Relaxed crystal structures

SrMo3Te3 (P63/m), relaxed in r2SCAN+rVV10:
{"group": "P6_3/m", "cell": {"a": 9.336, "c": 4.574}, "sites": [["Sr", "2c", "1/3", "2/3", 0.25], ["Mo", "6h", 0.0376, 0.1786, 0.25], ["Te", "6h", 0.3861, 0.3101, 0.25]]}

TlMo3Te3 (P63/m), relaxed in PBEsol:
{"group": "P6_3/m", "cell": {"a": 9.422, "c": 4.56}, "sites": [["Tl", "2c", "1/3", "2/3", 0.25], ["Mo", "6h", 0.0288, 0.1739, 0.25], ["Te", "6h", 0.3698, 0.3087, 0.25]]}

RaMo3Te3 (P63/m), relaxed in r2SCAN+rVV10:
{"group": "P6_3/m", "cell": {"a": 9.726, "c": 4.589}, "sites": [["Ra", "2c", "1/3", "2/3", 0.25], ["Mo", "6h", 0.0293, 0.1691, 0.25], ["Te", "6h", 0.3669, 0.3049, 0.25]]}
